Relaxed point defects in Zr8C4O (P-4m2)

Each is one defect in a periodic cell, named by the atoms that it adds and removes. Nearby atoms may have rearranged, and its site needn't be the most stable one. Unless it was free, the lattice is the bulk crystal's, which may come from another functional.

One interstitial He atom (C4HeOZr8), relaxed in r2SCAN with the lattice free:
14
Lattice="-0.0001 -4.6374 -0.0371 -0.0001 -0.076 -9.7178 4.6767 4.7898 19.4729" pbc="T T T"
Zr 2.196 -0.066 -0.18
O 2.196 -2.351 -0.024
Zr 2.196 -2.434 2.441
C 2.196 -2.292 4.846
Zr 2.196 0.002 4.929
Zr 2.195 -2.365 7.196
C 2.196 -0.055 7.255
C 4.534 0.009 9.707
Zr 4.535 2.337 9.811
Zr 4.535 0.002 11.991
C 4.534 2.331 12.037
Zr 4.535 2.24 14.259
He 4.524 3.368 15.9
Zr 4.535 0.198 17.187

One interstitial N atom (C20NO5Zr40), relaxed in r2SCAN with the lattice free:
66
Lattice="0 0 9.5632 9.2677 -4.6416 0 4.635 9.2855 0" pbc="T T T"
O 6.956 -2.324 0.007
C 4.624 -0.009 0.004
C 9.262 -0.006 0.008
O 2.311 2.326 0.019
O 6.945 2.313 0.021
O 11.578 2.3 0.019
C 4.627 4.633 0.008
C 9.265 4.635 0.004
C 13.896 4.635 0.003
O 6.933 6.95 0.007
Zr 9.254 -2.347 0.124
Zr 4.638 2.298 0.127
Zr 9.252 2.328 0.127
Zr 4.635 6.973 0.124
Zr 9.262 6.956 0.127
C 9.262 -2.336 2.336
Zr 4.614 -0.017 2.314
Zr 9.365 -0.009 2.303
N 11.579 -0.008 2.325
C 4.632 2.304 2.339
C 9.258 2.322 2.339
Zr 4.524 4.635 2.303
Zr 9.276 4.643 2.314
Zr 13.896 4.635 2.317
C 4.627 6.962 2.336
C 9.262 6.956 2.334
Zr 6.945 -2.329 2.488
Zr 6.945 2.313 2.491
Zr 11.578 2.262 2.486
Zr 2.312 2.364 2.486
Zr 6.944 6.955 2.488
Zr 9.25 -2.352 4.664
Zr 4.642 2.282 4.662
Zr 9.247 2.344 4.662
Zr 4.639 6.978 4.664
Zr 9.262 6.956 4.655
C 6.946 -2.32 4.774
Zr 11.579 -0.008 4.845
C 2.309 2.304 4.762
C 6.945 2.313 4.766
C 11.58 2.323 4.762
C 6.944 6.946 4.774
Zr 2.314 -0.022 4.899
Zr 6.967 -0.01 4.906
Zr 6.922 4.636 4.906
Zr 11.575 4.648 4.899
Zr 6.955 -2.332 7.068
Zr 2.31 2.318 7.053
Zr 6.945 2.313 7.065
Zr 11.579 2.308 7.053
Zr 6.935 6.958 7.068
C 2.314 -0.006 7.223
Zr 4.629 -0.007 7.243
C 6.953 -0.009 7.23
Zr 9.274 -0.004 7.247
C 11.579 -0.008 7.214
Zr 4.616 4.631 7.247
C 6.937 4.635 7.23
Zr 9.26 4.633 7.243
C 11.575 4.633 7.223
Zr 13.896 4.635 7.238
Zr 2.311 -0.004 9.424
Zr 6.941 -0.015 9.429
Zr 6.949 4.641 9.429
Zr 11.578 4.63 9.424
Zr 11.579 -0.008 9.489

One interstitial B atom (BC20O5Zr40), relaxed in r2SCAN with the lattice free:
66
Lattice="0 0 9.5716 9.2815 -4.6551 0 4.6397 9.308 0" pbc="T T T"
O 2.327 2.342 0.002
O 6.976 6.966 0.002
Zr 9.283 -2.314 0.118
Zr 4.657 2.342 0.116
Zr 9.292 2.326 0.106
Zr 4.645 6.966 0.116
Zr 9.3 6.967 0.118
C 9.276 -2.297 2.329
Zr 0.016 -0.001 2.295
Zr 4.646 0 2.295
Zr 9.279 0.017 2.299
C 9.292 2.326 2.317
C 4.664 2.35 2.326
Zr 9.304 4.636 2.299
Zr 4.651 4.654 2.303
C 9.307 6.95 2.329
C 4.639 6.957 2.326
B 2.331 0 2.371
Zr 2.329 2.314 2.449
Zr 6.973 6.993 2.449
Zr 6.972 -2.328 2.479
Zr 6.978 2.347 2.48
Zr 11.606 2.305 2.48
Zr 9.292 2.326 4.648
Zr 9.28 -2.298 4.651
Zr 4.661 2.356 4.651
Zr 4.641 6.951 4.651
Zr 9.304 6.951 4.651
C 6.972 -2.328 4.761
Zr 2.331 0 4.835
C 6.969 2.316 4.766
C 11.615 2.336 4.766
C 2.329 2.355 4.77
C 6.973 6.952 4.77
Zr 6.949 0.001 4.898
Zr 11.606 0.016 4.892
Zr 6.978 4.637 4.892
Zr 11.635 4.652 4.898
Zr 6.972 -2.328 7.054
Zr 2.328 2.321 7.055
Zr 6.96 2.329 7.057
Zr 11.624 2.324 7.057
Zr 6.974 6.986 7.055
Zr 0.028 0.003 7.247
C 2.331 0 7.208
Zr 4.634 -0.003 7.247
C 6.964 0.002 7.219
Zr 9.289 0.003 7.232
Zr 9.295 4.65 7.232
C 2.326 4.651 7.216
Zr 4.651 4.654 7.233
C 6.976 4.656 7.216
C 11.62 4.651 7.219
Zr 6.977 0.007 9.413
Zr 11.606 4.645 9.412
Zr 2.33 4.656 9.41
Zr 6.973 4.652 9.41
Zr 2.331 0 9.53
O 6.972 -2.328 9.558
C 4.672 -0.002 9.555
C 9.292 0 9.557
O 6.964 2.323 9.557
O 11.619 2.329 9.557
C 4.651 4.654 9.56
C 9.291 4.652 9.557
C 13.911 4.654 9.555

One interstitial H atom (C20HO5Zr40), relaxed in r2SCAN with the lattice free:
66
Lattice="0 0 9.5855 9.2676 -4.6338 0 4.6338 9.2676 0" pbc="T T T"
O 6.952 -2.322 0.001
C 4.637 -0.005 0.003
C 9.27 -0.004 0.001
O 2.32 2.312 0.002
O 6.952 2.313 0.002
O 11.588 2.314 0.001
C 4.635 4.63 0.003
C 9.269 4.628 0
O 6.953 6.946 0.001
C 4.636 9.264 0
Zr 9.271 -2.322 0.136
Zr 4.636 2.313 0.139
Zr 9.269 2.313 0.136
Zr 4.637 6.947 0.136
Zr 9.269 6.945 0.136
C 9.271 -2.321 2.343
Zr 0.004 -0.003 2.324
Zr 4.637 -0.006 2.327
Zr 9.27 -0.004 2.315
C 4.636 2.313 2.341
C 9.269 2.312 2.343
Zr 4.635 4.631 2.327
Zr 9.268 4.628 2.324
C 4.636 6.949 2.34
C 9.27 6.943 2.34
Zr 6.953 -2.325 2.502
Zr 2.321 2.311 2.502
Zr 6.951 2.314 2.502
Zr 11.587 2.316 2.502
Zr 6.953 6.946 2.503
Zr 9.27 -2.344 4.672
Zr 4.636 2.313 4.67
Zr 9.269 2.336 4.672
Zr 9.271 6.938 4.671
Zr 4.635 6.955 4.671
C 6.954 -2.321 4.793
H 9.27 -0.004 4.794
C 2.319 2.313 4.795
C 6.953 2.312 4.795
C 11.586 2.313 4.793
C 6.953 6.946 4.794
Zr 2.327 -0.004 4.917
Zr 6.93 -0.005 4.917
Zr 2.342 4.63 4.917
Zr 6.945 4.629 4.917
Zr 11.587 4.629 4.918
Zr 6.951 -2.323 7.086
Zr 2.323 2.312 7.086
Zr 6.949 2.313 7.086
Zr 11.588 2.314 7.086
Zr 6.953 6.946 7.085
C 2.322 -0.004 7.249
C 6.953 -0.005 7.245
C 2.319 4.63 7.245
C 6.95 4.629 7.249
C 11.587 4.629 7.248
Zr 4.638 -0.006 7.264
Zr 9.27 -0.004 7.273
Zr 4.634 4.631 7.264
Zr 9.268 4.629 7.261
Zr 4.638 9.264 7.261
Zr 11.587 4.629 9.449
Zr 2.32 -0.006 9.452
Zr 6.952 -0.005 9.452
Zr 2.32 4.631 9.452
Zr 6.952 4.631 9.452

One interstitial F atom (C20FO5Zr40), relaxed in r2SCAN with the lattice free:
66
Lattice="0 0 9.6053 9.2634 -4.6384 0 4.6309 9.2753 0" pbc="T T T"
O 6.932 -2.343 0.016
C 4.621 -0.019 0.011
C 9.252 -0.019 0.026
O 6.932 2.301 0.008
C 4.612 4.621 0.026
C 9.243 4.621 0.011
C 13.879 4.619 0.011
O 6.932 6.945 0.016
Zr 9.246 -2.345 0.137
O 2.301 2.341 0.054
Zr 4.622 2.295 0.137
Zr 9.242 2.307 0.137
O 11.562 2.261 0.054
Zr 4.618 6.947 0.137
Zr 9.247 6.939 0.141
F 11.564 -0.018 2.234
Zr 4.63 -0.019 2.332
Zr 9.187 -0.019 2.323
Zr 4.677 4.62 2.323
Zr 9.233 4.621 2.332
Zr 13.879 4.619 2.331
C 9.259 -2.33 2.353
C 4.604 2.305 2.351
C 9.26 2.296 2.351
C 4.604 6.932 2.353
C 9.247 6.939 2.35
Zr 6.931 -2.363 2.516
Zr 2.304 2.17 2.53
Zr 6.932 2.301 2.507
Zr 11.56 2.432 2.53
Zr 6.933 6.964 2.516
Zr 9.246 -2.35 4.691
Zr 4.622 2.292 4.689
Zr 9.241 2.309 4.689
Zr 9.247 6.939 4.688
Zr 4.617 6.952 4.691
C 6.932 -2.339 4.811
C 2.302 2.303 4.792
C 6.932 2.301 4.811
C 11.562 2.299 4.792
C 6.931 6.94 4.811
Zr 2.304 -0.022 4.949
Zr 6.931 -0.02 4.935
Zr 6.933 4.622 4.935
Zr 11.559 4.624 4.949
Zr 11.564 -0.018 4.986
Zr 6.934 -2.337 7.105
Zr 2.299 2.296 7.095
Zr 6.932 2.301 7.101
Zr 11.565 2.306 7.095
Zr 6.93 6.939 7.105
C 11.564 -0.018 7.244
C 2.303 -0.016 7.269
Zr 4.617 -0.017 7.29
C 6.934 -0.02 7.266
Zr 9.242 -0.02 7.284
Zr 4.621 4.622 7.284
C 6.93 4.622 7.266
Zr 9.247 4.619 7.29
C 11.56 4.618 7.269
Zr 13.879 4.619 7.29
Zr 11.564 -0.018 9.405
Zr 2.301 -0.021 9.476
Zr 6.927 -0.019 9.477
Zr 6.936 4.621 9.477
Zr 11.563 4.623 9.476

One interstitial Cl atom (C20ClO5Zr40), relaxed in r2SCAN with the lattice free:
66
Lattice="0 0 9.6381 9.2759 -4.6525 0 4.6369 9.3029 0" pbc="T T T"
O 2.339 2.316 0.029
O 6.984 7.031 0.029
Zr 4.668 -2.317 0.118
Zr 9.294 -2.292 0.118
Zr 9.299 2.347 0.113
Zr 4.664 2.363 0.117
Zr 4.659 6.984 0.117
C 4.661 -2.325 2.342
C 9.301 -2.284 2.342
Zr 4.828 0.024 2.284
Zr 9.255 0.035 2.307
C 9.299 2.347 2.334
C 4.662 2.359 2.344
Zr 4.661 4.673 2.306
Zr 9.344 4.66 2.307
Zr 13.77 4.67 2.284
C 4.661 6.987 2.344
Cl 2.343 0.022 2.389
Zr 6.981 -2.304 2.486
Zr 11.609 2.286 2.498
Zr 6.99 2.408 2.498
Zr 2.335 2.579 2.53
Zr 6.988 6.767 2.53
Zr 4.68 -2.334 4.682
Zr 9.282 -2.275 4.682
Zr 9.299 2.347 4.678
Zr 4.674 2.382 4.684
Zr 4.649 6.965 4.684
C 6.981 -2.304 4.801
C 6.982 2.348 4.8
C 11.617 2.346 4.8
C 2.339 2.369 4.783
C 6.983 6.978 4.783
Zr 6.972 0.027 4.937
Zr 11.627 4.667 4.937
Zr 2.343 0.022 5.001
Zr 11.602 0.035 4.959
Zr 6.997 4.659 4.959
Zr 6.981 -2.304 7.098
Zr 6.975 2.349 7.106
Zr 11.624 2.345 7.106
Zr 2.341 2.353 7.091
Zr 6.982 6.994 7.091
C 2.343 0.022 7.25
Zr 0.02 0.016 7.293
Zr 4.666 0.028 7.293
C 6.977 0.025 7.262
Zr 9.298 0.023 7.293
C 2.338 4.669 7.269
Zr 4.661 4.673 7.297
C 6.985 4.678 7.269
Zr 9.301 4.671 7.293
C 11.622 4.669 7.262
Zr 2.343 0.022 9.411
Zr 6.991 0.024 9.472
Zr 2.341 4.678 9.476
Zr 6.982 4.668 9.476
Zr 11.608 4.67 9.472
C 9.281 -4.632 9.623
O 6.981 -2.304 9.599
C 4.68 0.024 9.623
C 9.292 0.027 9.619
O 11.615 2.331 9.615
O 6.984 2.363 9.615
C 4.661 4.673 9.621
C 9.307 4.667 9.619
